Relaxed structures from a DFT study of one Nb atom on free-standing pristine monolayer 1H-MoSe2

They can include metastable forms and reference structures, such as a clean host or a free molecule. Learned potentials proposed many of the starting structures, and made any amorphous part.

A slab (27 Mo, 1 Nb and 54 Se atoms, net moment 3 μB), relaxed in r2SCAN+rVV10:
82
Lattice="14.8664 8.5831 0 -14.8664 8.5831 0 0 0 17" pbc="T T F"
Se -6.605 3.817 6.074
Se -3.303 3.813 6.101
Se 3.3 3.813 6.102
Se 6.603 3.817 6.074
Se -11.575 6.682 6.089
Se -8.269 6.681 6.072
Se -4.958 6.672 6.074
Se -1.653 6.663 6.089
Se 1.65 6.663 6.089
Se 4.955 6.671 6.075
Se 8.267 6.681 6.073
Se 11.573 6.682 6.089
Se -9.923 9.543 6.089
Se -6.611 9.536 6.064
Se -3.303 9.536 6.063
Se -0.001 9.527 6.073
Se 3.301 9.535 6.064
Se 6.608 9.536 6.064
Se 9.921 9.542 6.089
Se -4.956 12.4 6.064
Se -1.649 12.399 6.074
Se 1.647 12.399 6.074
Se 4.954 12.4 6.064
Se -0.001 15.261 6.102
Se -1.621 0.972 6.188
Se 1.619 0.972 6.188
Se -0.001 3.779 6.187
Mo -4.964 4.773 7.745
Mo 4.961 4.772 7.745
Mo 8.261 4.769 7.726
Mo -9.911 7.629 7.744
Mo -6.611 7.632 7.726
Mo -3.311 7.639 7.731
Mo -0.001 7.631 7.744
Mo 3.308 7.639 7.731
Mo 6.608 7.632 7.726
Mo 9.909 7.629 7.744
Mo -8.25 10.491 7.731
Mo -4.957 10.49 7.72
Mo -1.654 10.488 7.726
Mo 1.652 10.488 7.726
Mo 4.954 10.49 7.72
Mo 8.247 10.49 7.731
Mo -3.31 13.342 7.731
Mo -0.001 13.343 7.745
Mo 3.307 13.342 7.731
Mo 6.603 13.352 7.726
Mo -3.336 1.927 7.774
Mo 3.333 1.927 7.775
Mo -1.686 4.785 7.774
Mo 1.683 4.786 7.775
Mo -1.651 16.175 7.775
Mo 1.649 16.175 7.775
Mo -0.001 1.908 7.88
Se -3.334 3.832 9.431
Se 3.332 3.832 9.431
Se -8.254 6.672 9.389
Se -4.965 6.688 9.39
Se -1.671 6.715 9.407
Se 1.668 6.715 9.408
Se 4.963 6.688 9.391
Se 8.252 6.672 9.389
Se -9.87 9.533 9.408
Se -6.599 9.537 9.384
Se -3.31 9.545 9.384
Se -0.001 9.544 9.389
Se 3.307 9.545 9.384
Se 6.596 9.537 9.384
Se 9.867 9.533 9.408
Se -8.246 12.399 9.391
Se -4.962 12.389 9.384
Se -1.659 12.385 9.391
Se 1.657 12.384 9.391
Se 4.959 12.389 9.384
Se 8.244 12.399 9.39
Se -3.329 15.224 9.408
Se -0.001 15.224 9.431
Se 3.327 15.224 9.407
Se -0.002 3.975 9.53
Se -13.078 9.457 9.53
Se 13.076 9.458 9.529
Nb -0.001 1.908 10.937

A slab (27 Mo, 1 Nb and 54 Se atoms, net moment 1 μB), relaxed in r2SCAN+rVV10:
82
Lattice="14.8664 8.5831 0 -14.8664 8.5831 0 0 0 17" pbc="T T F"
Se -3.302 3.79 6.101
Se 3.3 3.79 6.101
Se -4.957 6.648 6.074
Se -1.653 6.64 6.088
Se 1.65 6.64 6.088
Se 4.955 6.648 6.074
Se -8.269 6.657 6.072
Se 8.266 6.657 6.072
Se -9.923 9.519 6.089
Se -6.611 9.513 6.064
Se -3.303 9.512 6.063
Se -0.001 9.504 6.072
Se 3.301 9.512 6.063
Se 6.608 9.512 6.063
Se 9.921 9.519 6.088
Se -8.264 12.377 6.074
Se -4.957 12.376 6.063
Se -1.649 12.376 6.074
Se 1.647 12.376 6.073
Se 4.954 12.376 6.063
Se 8.262 12.377 6.074
Se -3.294 15.242 6.088
Se -0.001 15.238 6.1
Se 3.292 15.242 6.088
Se -1.621 0.949 6.187
Se 1.619 0.948 6.187
Se -0.001 3.756 6.187
Mo -4.963 4.749 7.745
Mo 4.961 4.749 7.745
Mo -9.911 7.605 7.744
Mo -6.61 7.608 7.726
Mo -3.31 7.615 7.73
Mo -0.001 7.608 7.743
Mo 3.308 7.615 7.73
Mo 6.608 7.608 7.726
Mo 9.909 7.605 7.743
Mo -8.25 10.467 7.731
Mo -4.957 10.467 7.72
Mo -1.654 10.464 7.725
Mo 1.652 10.464 7.725
Mo 4.955 10.467 7.719
Mo 8.248 10.467 7.73
Mo -6.606 13.329 7.726
Mo -3.31 13.319 7.73
Mo -0.001 13.32 7.744
Mo 3.308 13.319 7.73
Mo 6.603 13.329 7.726
Mo -1.686 4.762 7.774
Mo 1.683 4.762 7.774
Mo -11.533 10.487 7.774
Mo 11.531 10.487 7.774
Mo -1.651 16.152 7.774
Mo 1.649 16.152 7.773
Mo 0 1.885 7.879
Se -3.334 3.808 9.431
Se 3.331 3.808 9.431
Se -8.254 6.648 9.389
Se 8.251 6.649 9.389
Se -4.965 6.664 9.39
Se -1.671 6.692 9.407
Se 1.668 6.692 9.407
Se 4.962 6.665 9.39
Se -9.87 9.509 9.407
Se -6.599 9.513 9.384
Se -3.31 9.522 9.383
Se -0.001 9.521 9.388
Se 3.307 9.522 9.383
Se 6.596 9.514 9.383
Se 9.868 9.509 9.407
Se -8.246 12.376 9.39
Se -4.962 12.366 9.383
Se -1.659 12.361 9.39
Se 1.657 12.361 9.39
Se 4.959 12.366 9.383
Se 8.244 12.375 9.39
Se -3.33 15.201 9.407
Se -0.001 15.201 9.43
Se 3.327 15.201 9.407
Se -0.002 3.951 9.529
Se -13.079 9.434 9.529
Se 13.077 9.434 9.529
Nb -0.001 1.886 10.937

A slab (27 Mo, 1 Nb and 54 Se atoms, net moment 1 μB), relaxed in r2SCAN+rVV10:
82
Lattice="14.8664 8.5831 0 -14.8664 8.5831 0 0 0 17" pbc="T T F"
Se -3.322 3.806 6.074
Se -0.019 3.802 6.101
Se 6.583 3.801 6.101
Se -8.291 6.671 6.088
Se -4.985 6.669 6.072
Se -1.674 6.66 6.074
Se 1.631 6.652 6.088
Se 4.934 6.651 6.088
Se 8.238 6.66 6.074
Se 11.55 6.669 6.072
Se -6.64 9.531 6.088
Se -3.327 9.524 6.063
Se -0.02 9.524 6.063
Se 3.282 9.516 6.072
Se 6.584 9.524 6.063
Se 9.891 9.524 6.063
Se 13.204 9.531 6.088
Se -4.98 12.389 6.074
Se -1.673 12.388 6.063
Se 1.634 12.388 6.074
Se 4.93 12.388 6.074
Se 8.238 12.388 6.063
Se -0.011 15.254 6.088
Se 3.282 15.25 6.101
Se 1.662 0.96 6.187
Se 3.282 3.767 6.187
Se -9.964 9.543 6.187
Mo -4.979 4.757 7.726
Mo -1.68 4.761 7.744
Mo 8.245 4.761 7.744
Mo -6.627 7.617 7.743
Mo -3.327 7.62 7.726
Mo -0.027 7.627 7.73
Mo 3.282 7.619 7.743
Mo 6.591 7.627 7.73
Mo 9.892 7.62 7.726
Mo 13.192 7.617 7.744
Mo -4.966 10.479 7.73
Mo -1.673 10.479 7.719
Mo 1.63 10.476 7.726
Mo 4.935 10.476 7.726
Mo 8.238 10.479 7.719
Mo 11.531 10.479 7.73
Mo -3.322 13.34 7.726
Mo -0.026 13.331 7.73
Mo 3.283 13.332 7.744
Mo 6.591 13.331 7.73
Mo -0.052 1.916 7.774
Mo 1.597 4.774 7.774
Mo 4.967 4.774 7.774
Mo -9.934 7.581 7.774
Mo -8.25 10.499 7.774
Mo 1.632 16.164 7.774
Mo 3.282 1.896 7.879
Se -3.339 3.804 9.39
Se -0.051 3.82 9.43
Se 6.615 3.82 9.431
Se -8.256 6.629 9.407
Se -4.97 6.66 9.389
Se -1.681 6.676 9.39
Se 1.613 6.703 9.407
Se 4.952 6.703 9.407
Se 8.246 6.676 9.39
Se 11.535 6.66 9.389
Se -6.586 9.521 9.407
Se -3.315 9.525 9.383
Se -0.026 9.534 9.383
Se 3.282 9.533 9.388
Se 6.591 9.533 9.383
Se 9.88 9.525 9.383
Se 13.151 9.521 9.407
Se -4.962 12.387 9.39
Se -1.678 12.378 9.383
Se 1.624 12.373 9.39
Se 4.941 12.373 9.39
Se 8.243 12.377 9.383
Se -0.046 15.212 9.407
Se 3.283 15.213 9.431
Se 1.493 0.863 9.529
Se 3.282 3.961 9.529
Se -9.795 9.446 9.529
Nb 3.283 1.895 10.937

A slab (27 Mo, 1 Nb and 54 Se atoms, net moment 3 μB), relaxed in r2SCAN+rVV10:
82
Lattice="14.8664 8.5831 0 -14.8664 8.5831 0 0 0 17" pbc="T T F"
Se -1.652 0.994 5.744
Se 1.649 0.995 5.743
Se -3.349 15.226 5.71
Se 3.347 15.226 5.71
Se -0.001 15.283 5.683
Se -6.603 3.818 5.788
Se -3.31 3.812 5.799
Se -0.001 3.823 5.795
Se 3.308 3.812 5.798
Se 6.601 3.818 5.788
Se -8.25 6.676 5.781
Se -4.952 6.681 5.797
Se -1.653 6.68 5.8
Se 1.651 6.68 5.8
Se 4.95 6.681 5.796
Se 8.248 6.676 5.78
Se -9.915 9.545 5.778
Se -6.608 9.537 5.788
Se -3.297 9.546 5.789
Se -0.001 9.545 5.787
Se 3.295 9.546 5.789
Se 6.607 9.537 5.788
Se 9.913 9.546 5.779
Se -4.961 12.389 5.775
Se -1.622 12.424 5.772
Se 1.62 12.424 5.772
Se 4.96 12.389 5.776
Mo -13.194 7.621 7.316
Mo 13.193 7.622 7.318
Mo -0.001 1.905 7.435
Mo -8.262 4.769 7.438
Mo 8.26 4.768 7.438
Mo -9.923 7.627 7.418
Mo -6.611 7.631 7.449
Mo 6.609 7.632 7.448
Mo 9.921 7.627 7.418
Mo -11.563 10.473 7.441
Mo -8.263 10.492 7.444
Mo -4.955 10.494 7.443
Mo -1.642 10.516 7.436
Mo 1.64 10.516 7.436
Mo 4.953 10.494 7.443
Mo 8.26 10.492 7.444
Mo 11.562 10.472 7.442
Mo -3.298 13.361 7.414
Mo 3.296 13.361 7.414
Mo -0.001 13.466 7.417
Mo -4.958 4.772 7.454
Mo -1.653 4.766 7.456
Mo 1.651 4.765 7.456
Mo 4.956 4.772 7.454
Mo -3.302 7.641 7.454
Mo -0.001 7.639 7.453
Mo 3.3 7.641 7.454
Se -3.31 3.804 9.104
Se -0.001 3.809 9.107
Se 3.308 3.804 9.104
Se -8.281 6.678 9.094
Se -4.958 6.685 9.11
Se -1.653 6.683 9.111
Se 1.651 6.682 9.111
Se 4.956 6.685 9.109
Se 8.279 6.677 9.094
Se -13.243 9.507 9.134
Se -9.908 9.521 9.094
Se -6.607 9.542 9.102
Se 6.605 9.541 9.102
Se 9.906 9.521 9.094
Se 13.242 9.506 9.136
Se -3.292 9.564 9.103
Se -0.001 9.565 9.103
Se 3.29 9.563 9.103
Se -8.252 12.4 9.104
Se -4.941 12.407 9.088
Se 4.938 12.407 9.088
Se 8.25 12.399 9.105
Se -1.618 12.471 9.077
Se 1.616 12.471 9.078
Se -3.25 15.25 9.061
Se 3.247 15.249 9.061
Nb 0.001 16.011 9.41
Se -0.009 14.692 11.317

A slab (27 Mo, 1 Nb and 54 Se atoms, net moment 3 μB), relaxed in r2SCAN+rVV10:
82
Lattice="14.8664 8.5831 0 -14.8664 8.5831 0 0 0 17" pbc="T T F"
Se -8.059 6.522 6.742
Se -3.547 15.104 6.74
Se 1.67 1.202 6.801
Se -3.257 3.763 6.844
Se 6.536 3.774 6.844
Se -0.004 4.01 6.762
Se 3.289 4.048 6.756
Se -4.902 6.622 6.84
Se 8.167 6.628 6.837
Se -1.664 6.725 6.836
Se 4.936 6.744 6.836
Se 1.632 6.803 6.831
Se -6.664 9.473 6.842
Se -3.359 9.515 6.83
Se 6.624 9.53 6.831
Se 9.94 9.471 6.843
Se -0.034 9.586 6.841
Se 3.298 9.593 6.843
Se -5.074 12.307 6.832
Se -1.758 12.346 6.85
Se 8.343 12.307 6.833
Se 1.625 12.424 6.836
Se 5.01 12.369 6.849
Se -0.233 15.111 6.759
Se 3.447 15.173 6.83
Se 13.291 9.43 6.922
Se -10.004 9.454 6.915
Mo 0.017 2.265 8.499
Mo 3.275 2.327 8.501
Mo -8.137 4.697 8.501
Mo -4.9 4.708 8.5
Mo 8.171 4.716 8.501
Mo -1.645 4.824 8.499
Mo 4.928 4.842 8.501
Mo 1.64 4.918 8.5
Mo -9.567 7.317 8.502
Mo 9.82 7.545 8.499
Mo -6.561 7.55 8.501
Mo -3.308 7.63 8.5
Mo 6.578 7.644 8.5
Mo -0.024 7.695 8.5
Mo 3.289 7.7 8.5
Mo -11.829 8.392 8.502
Mo -8.296 10.449 8.502
Mo -5.028 10.421 8.501
Mo 8.298 10.425 8.5
Mo 11.588 10.434 8.499
Mo -1.729 10.466 8.5
Mo 1.629 10.532 8.5
Mo 4.989 10.483 8.5
Mo -3.465 13.274 8.5
Mo -0.08 13.266 8.5
Mo 3.318 13.275 8.501
Mo -2.031 15.894 8.499
Nb 0.333 16.837 8.5
Se 13.29 9.43 10.076
Se -10.005 9.455 10.089
Se -1.758 12.346 10.15
Se 1.669 1.203 10.201
Se -3.257 3.762 10.155
Se 6.537 3.775 10.159
Se -0.005 4.009 10.237
Se 3.288 4.049 10.245
Se -4.902 6.621 10.16
Se 8.168 6.629 10.163
Se -1.664 6.724 10.163
Se 4.936 6.744 10.165
Se 1.632 6.803 10.169
Se -6.663 9.472 10.161
Se -3.359 9.515 10.171
Se 6.625 9.53 10.169
Se 9.941 9.471 10.155
Se -0.034 9.586 10.159
Se 3.298 9.593 10.158
Se -5.073 12.308 10.169
Se 8.343 12.307 10.167
Se 1.625 12.424 10.165
Se 5.01 12.369 10.152
Se -0.234 15.111 10.241
Se 3.447 15.172 10.173
Se -8.059 6.522 10.26
Se -3.547 15.105 10.258

A slab (27 Mo, 1 Nb and 54 Se atoms, net moment 3 μB), relaxed in r2SCAN+rVV10:
82
Lattice="14.8664 8.5831 0 -14.8664 8.5831 0 0 0 17" pbc="T T F"
Se -0.227 15.151 6.148
Se 1.581 1.115 6.176
Se -8.091 6.575 6.166
Se -9.919 9.619 6.244
Se -3.314 3.825 6.289
Se 3.275 3.844 6.302
Se 6.583 3.82 6.295
Se -0.043 3.854 6.296
Se -4.872 6.657 6.264
Se -1.632 6.697 6.3
Se 1.641 6.696 6.323
Se 4.912 6.687 6.325
Se 8.18 6.686 6.297
Se 11.422 6.659 6.254
Se -6.597 9.539 6.279
Se -3.301 9.547 6.295
Se 9.851 9.548 6.3
Se 0.004 9.565 6.338
Se 6.554 9.56 6.341
Se 13.15 9.551 6.283
Se -5.004 12.402 6.282
Se -1.689 12.379 6.322
Se 8.238 12.385 6.339
Se 3.284 9.572 6.371
Se 1.696 12.467 6.461
Se 4.868 12.468 6.473
Se -11.54 6.775 6.796
Mo -9.463 7.739 7.847
Nb 1.215 16.388 7.801
Mo -0.047 1.944 7.936
Mo -6.502 7.599 7.915
Mo 9.831 7.628 7.95
Mo 13.047 7.606 7.903
Mo -8.269 10.489 7.934
Mo -4.966 10.499 7.942
Mo 11.517 10.505 7.945
Mo -3.375 13.358 7.945
Mo 3.241 1.961 7.967
Mo -8.233 4.795 8.017
Mo -4.938 4.776 7.957
Mo -1.674 4.792 7.962
Mo 1.623 4.777 7.971
Mo 4.925 4.763 7.97
Mo 8.219 4.776 7.954
Mo -3.282 7.637 7.954
Mo -0.008 7.641 7.982
Mo 3.277 7.635 8
Mo 6.562 7.633 7.983
Mo -1.684 10.489 7.981
Mo 1.619 10.499 8.033
Mo 4.946 10.496 8.039
Mo 8.233 10.485 7.989
Mo -0.074 13.35 7.998
Mo 3.277 13.335 8.272
Mo -11.547 7.616 9.214
Se -6.571 3.816 9.641
Se -3.312 3.814 9.618
Se -0.041 3.823 9.621
Se 3.272 3.833 9.637
Se -4.904 6.676 9.619
Se -1.658 6.686 9.631
Se 1.625 6.672 9.645
Se 4.928 6.661 9.644
Se 8.211 6.67 9.626
Se 11.461 6.673 9.61
Se -6.596 9.523 9.578
Se -3.334 9.541 9.621
Se 9.889 9.532 9.621
Se 13.155 9.523 9.569
Se -8.277 12.381 9.611
Se -5.001 12.397 9.609
Se -1.741 12.402 9.63
Se -0.189 15.287 9.621
Se 1.624 0.981 9.715
Se -8.116 6.707 9.653
Se -0.048 9.528 9.658
Se 3.279 9.526 9.682
Se 6.605 9.518 9.666
Se -9.955 9.56 9.679
Se 1.488 12.352 9.733
Se 5.056 12.355 9.742
Se 3.244 14.555 10.852

A slab (27 Mo, 1 Nb and 54 Se atoms, net moment 3 μB), relaxed in r2SCAN+rVV10:
82
Lattice="14.8664 8.5831 0 -14.8664 8.5831 0 0 0 17" pbc="T T F"
Se 0.001 4.048 6.643
Se 1.718 1.034 6.737
Se 11.277 6.537 6.652
Se -11.327 6.578 6.707
Se -0.263 15.147 6.672
Se -3.298 3.831 6.775
Se 3.311 3.838 6.794
Se -8.148 6.633 6.804
Se 8.152 6.636 6.788
Se -4.923 6.667 6.788
Se 4.923 6.685 6.785
Se -1.658 6.752 6.774
Se 1.666 6.751 6.777
Se -9.861 9.487 6.83
Se -6.617 9.5 6.803
Se -3.33 9.537 6.782
Se 6.606 9.519 6.787
Se 9.875 9.507 6.78
Se 13.166 9.535 6.756
Se 0.002 9.581 6.787
Se 3.313 9.57 6.785
Se -5.054 12.322 6.784
Se -8.302 12.369 6.801
Se -1.731 12.36 6.786
Se 1.675 12.441 6.8
Se 5.012 12.367 6.819
Se 8.29 12.373 6.798
Nb 0.1 17.051 8.34
Mo 0 2.36 8.394
Mo -4.923 4.764 8.449
Mo -1.641 4.848 8.425
Mo 1.643 4.848 8.433
Mo 9.803 7.571 8.442
Mo -3.301 7.651 8.449
Mo 0.004 7.677 8.439
Mo 3.301 7.671 8.448
Mo -1.688 10.483 8.445
Mo 1.668 10.525 8.444
Mo 11.518 10.499 8.414
Mo -3.44 13.298 8.439
Mo -0.045 13.293 8.414
Mo -2.106 15.917 8.4
Mo 3.36 1.941 8.453
Mo -8.192 4.743 8.473
Mo 8.197 4.733 8.457
Mo 4.933 4.789 8.455
Mo -9.746 7.548 8.504
Mo -6.545 7.6 8.472
Mo 6.556 7.621 8.454
Mo -4.987 10.45 8.46
Mo -8.248 10.469 8.473
Mo 4.981 10.464 8.458
Mo 8.258 10.46 8.45
Mo 3.386 13.348 8.485
Mo -12.535 7.52 8.567
Se 13.205 9.507 10.008
Se 1.662 1.048 10.085
Se -3.274 3.808 10.083
Se 3.292 3.846 10.104
Se 6.565 3.802 10.123
Se 8.167 6.645 10.116
Se -4.9 6.656 10.125
Se -1.648 6.734 10.101
Se 1.656 6.74 10.103
Se 4.918 6.689 10.121
Se -9.874 9.515 10.125
Se -6.605 9.507 10.135
Se -3.314 9.537 10.121
Se 6.614 9.516 10.122
Se 9.907 9.51 10.091
Se 0.001 9.574 10.097
Se 3.302 9.565 10.115
Se -5.037 12.335 10.121
Se 5.02 12.341 10.123
Se -1.712 12.384 10.081
Se 1.639 12.428 10.089
Se 8.313 12.361 10.118
Se -0.098 15.185 10.077
Se -0.008 4.014 10.187
Se 11.327 6.548 10.207
Se -8.118 6.621 10.164
Se -11.273 6.516 10.357

A slab (27 Mo, 1 Nb and 54 Se atoms, net moment 3 μB), relaxed in r2SCAN+rVV10:
82
Lattice="14.8664 8.5831 0 -14.8664 8.5831 0 0 0 17" pbc="T T F"
Se 0 14.39 6.115
Se -1.801 12.312 7.337
Se 1.798 12.312 7.337
Se -1.661 1.015 7.392
Se 1.663 1.016 7.388
Se -11.426 6.711 7.435
Se 11.42 6.708 7.432
Se -3.337 9.509 7.437
Se -0.001 9.511 7.419
Se 3.335 9.511 7.437
Se -6.591 3.814 7.485
Se -3.322 3.827 7.481
Se 3.321 3.83 7.48
Se 6.589 3.814 7.484
Se 0 3.852 7.461
Se -8.193 6.673 7.479
Se -4.944 6.677 7.478
Se -1.656 6.67 7.462
Se 1.655 6.671 7.462
Se 4.942 6.679 7.478
Se 8.189 6.673 7.479
Se -9.875 9.527 7.514
Se -6.615 9.534 7.478
Se 6.613 9.535 7.478
Se 9.874 9.526 7.514
Se -5.023 12.395 7.454
Se 5.02 12.397 7.455
Nb -0.003 16.163 7.699
Mo -0.001 13.303 8.763
Mo -3.318 1.93 9.146
Mo 3.317 1.933 9.145
Mo 0.005 1.963 9.113
Mo -8.223 4.776 9.143
Mo -4.953 4.782 9.146
Mo -1.656 4.773 9.131
Mo 1.654 4.775 9.131
Mo 4.952 4.783 9.145
Mo 8.22 4.776 9.143
Mo -6.571 7.632 9.149
Mo -3.293 7.634 9.126
Mo -0.001 7.63 9.107
Mo 3.291 7.635 9.125
Mo 6.569 7.633 9.149
Mo -4.96 10.485 9.113
Mo -1.671 10.484 9.06
Mo 1.669 10.485 9.06
Mo 4.958 10.487 9.114
Mo -3.345 13.37 9.063
Mo 3.341 13.371 9.063
Mo -9.804 7.595 9.17
Mo 9.801 7.594 9.171
Mo -12.805 7.791 9.208
Mo 12.797 7.783 9.208
Mo -8.245 10.501 9.152
Mo 8.243 10.501 9.153
Se -0.002 15.349 10.242
Se -1.575 12.474 10.601
Se 1.571 12.474 10.602
Se -0.001 9.572 10.73
Se -1.672 1.047 10.843
Se 1.675 1.051 10.846
Se -6.598 3.82 10.813
Se -3.313 3.829 10.803
Se 0 3.835 10.789
Se 3.312 3.832 10.802
Se 6.596 3.82 10.813
Se -8.178 6.661 10.832
Se -4.921 6.689 10.806
Se -1.64 6.689 10.783
Se 1.639 6.691 10.783
Se 4.919 6.69 10.805
Se 8.174 6.66 10.832
Se -9.888 9.539 10.803
Se -6.583 9.549 10.801
Se 9.886 9.538 10.804
Se -3.28 9.563 10.764
Se 3.278 9.564 10.764
Se 6.58 9.55 10.801
Se -4.947 12.394 10.755
Se 4.943 12.396 10.756
Se -3.445 15.171 10.885
Se 3.439 15.174 10.882

A slab (27 Mo, 1 Nb and 54 Se atoms, net moment 3 μB), relaxed in r2SCAN+rVV10:
82
Lattice="14.8664 8.5831 0 -14.8664 8.5831 0 0 0 17" pbc="T T F"
Se 0.002 14.693 5.685
Nb -0.009 16.015 7.589
Se -3.315 3.807 7.894
Se -0.007 3.813 7.891
Se 3.302 3.807 7.893
Se 6.609 3.819 7.892
Se -8.286 6.68 7.903
Se -4.963 6.688 7.888
Se -1.658 6.686 7.887
Se 1.645 6.686 7.886
Se 4.951 6.688 7.887
Se 8.274 6.681 7.903
Se -13.25 9.509 7.861
Se -9.913 9.524 7.903
Se -6.612 9.544 7.895
Se 6.599 9.545 7.895
Se 9.901 9.524 7.903
Se 13.236 9.51 7.865
Se -3.297 9.566 7.896
Se -0.006 9.568 7.896
Se 3.284 9.567 7.895
Se -4.945 12.41 7.909
Se 4.933 12.41 7.909
Se 8.245 12.403 7.893
Se -1.624 12.473 7.921
Se 1.611 12.474 7.922
Se -3.254 15.252 7.937
Se 3.243 15.253 7.937
Mo -4.964 4.775 9.544
Mo -1.659 4.769 9.543
Mo 1.646 4.769 9.542
Mo 4.951 4.775 9.542
Mo -6.616 7.634 9.549
Mo -3.308 7.643 9.544
Mo -0.006 7.643 9.545
Mo 3.295 7.644 9.544
Mo 6.604 7.634 9.548
Mo -0.005 1.909 9.563
Mo 8.255 4.772 9.558
Mo -9.927 7.63 9.579
Mo 9.916 7.63 9.579
Mo -11.569 10.475 9.555
Mo -8.268 10.495 9.553
Mo -4.96 10.497 9.555
Mo -1.648 10.519 9.563
Mo 1.635 10.519 9.562
Mo 4.947 10.497 9.555
Mo 8.255 10.494 9.553
Mo 11.555 10.476 9.557
Mo -3.303 13.363 9.584
Mo 3.291 13.364 9.584
Mo 6.599 13.355 9.559
Mo -0.007 13.469 9.582
Mo -13.201 7.625 9.679
Mo 13.187 7.624 9.682
Se -6.609 3.821 11.209
Se -3.316 3.816 11.2
Se -0.006 3.827 11.203
Se 3.303 3.815 11.198
Se 6.596 3.821 11.208
Se -8.255 6.679 11.217
Se -4.957 6.684 11.202
Se -1.658 6.683 11.198
Se 1.646 6.683 11.198
Se 4.945 6.684 11.2
Se 8.243 6.679 11.216
Se -9.921 9.549 11.218
Se -6.614 9.54 11.209
Se -3.303 9.549 11.209
Se -0.006 9.548 11.212
Se 3.29 9.549 11.209
Se 6.601 9.539 11.209
Se 9.907 9.548 11.219
Se -4.967 12.392 11.222
Se -1.628 12.427 11.227
Se 1.616 12.428 11.227
Se 4.954 12.392 11.222
Se -1.657 0.998 11.255
Se 1.645 0.997 11.253
Se 11.511 6.646 11.288
Se 3.342 15.23 11.287
Se -0.006 15.286 11.315

A slab (27 Mo and 54 Se atoms), relaxed in r2SCAN+rVV10:
81
Lattice="14.8664 8.5831 0 -14.8664 8.5831 0 0 0 17" pbc="T T F"
Se -0.179 15.153 6.344
Se -8.181 6.629 6.383
Se -9.928 9.616 6.432
Se -1.616 0.978 6.514
Se -3.297 3.806 6.512
Se 0.015 3.797 6.55
Se 3.285 3.828 6.525
Se 6.589 3.816 6.518
Se -4.928 6.662 6.481
Se -1.647 6.67 6.51
Se 1.648 6.676 6.527
Se 4.944 6.686 6.514
Se 8.23 6.675 6.511
Se 11.484 6.661 6.463
Se -6.629 9.544 6.492
Se -3.324 9.529 6.495
Se -0.009 9.538 6.506
Se 3.301 9.548 6.518
Se 6.594 9.55 6.517
Se 9.902 9.538 6.505
Se -4.997 12.391 6.492
Se -1.71 12.353 6.466
Se 1.679 12.427 6.545
Se 8.251 12.391 6.511
Se 4.895 12.442 6.572
Se 3.184 15.302 6.715
Se -13.22 9.328 6.866
Mo -9.783 7.687 7.987
Mo -6.592 7.617 8.118
Mo -3.339 13.34 8.134
Mo -0.048 13.327 8.089
Mo -1.689 16.179 8.064
Mo 3.324 1.991 8.236
Mo -8.269 4.793 8.163
Mo -4.953 4.77 8.157
Mo -1.656 4.775 8.179
Mo 1.653 4.78 8.203
Mo 4.947 4.786 8.178
Mo 8.239 4.765 8.171
Mo -3.31 7.628 8.157
Mo -0.009 7.636 8.171
Mo 3.3 7.64 8.178
Mo 6.594 7.638 8.174
Mo 9.884 7.63 8.162
Mo -8.297 10.473 8.155
Mo -4.977 10.488 8.152
Mo -1.68 10.48 8.156
Mo 1.634 10.489 8.168
Mo 4.953 10.498 8.183
Mo 8.255 10.491 8.17
Mo 11.557 10.477 8.167
Mo -0.035 1.957 8.27
Mo 3.285 13.375 8.318
Mo -12.198 7.761 8.893
Se 0.159 15.342 9.582
Se -6.609 3.83 9.816
Se -3.315 3.807 9.824
Se -8.29 6.713 9.763
Se -4.965 6.678 9.809
Se -1.668 6.691 9.827
Se 1.644 6.702 9.84
Se 4.954 6.693 9.838
Se 8.248 6.673 9.829
Se -6.628 9.516 9.797
Se -3.328 9.538 9.816
Se -0.027 9.541 9.825
Se 3.291 9.548 9.836
Se 6.61 9.54 9.835
Se 9.902 9.532 9.827
Se 13.2 9.482 9.822
Se -8.273 12.373 9.826
Se -4.97 12.391 9.815
Se -1.677 12.414 9.795
Se 1.548 12.379 9.836
Se -3.292 15.248 9.787
Se -0.027 3.884 9.881
Se 3.327 3.883 9.878
Se -9.987 9.419 9.851
Se 4.999 12.382 9.859
Se 1.653 1.179 10.044
Se 3.155 14.821 10.656
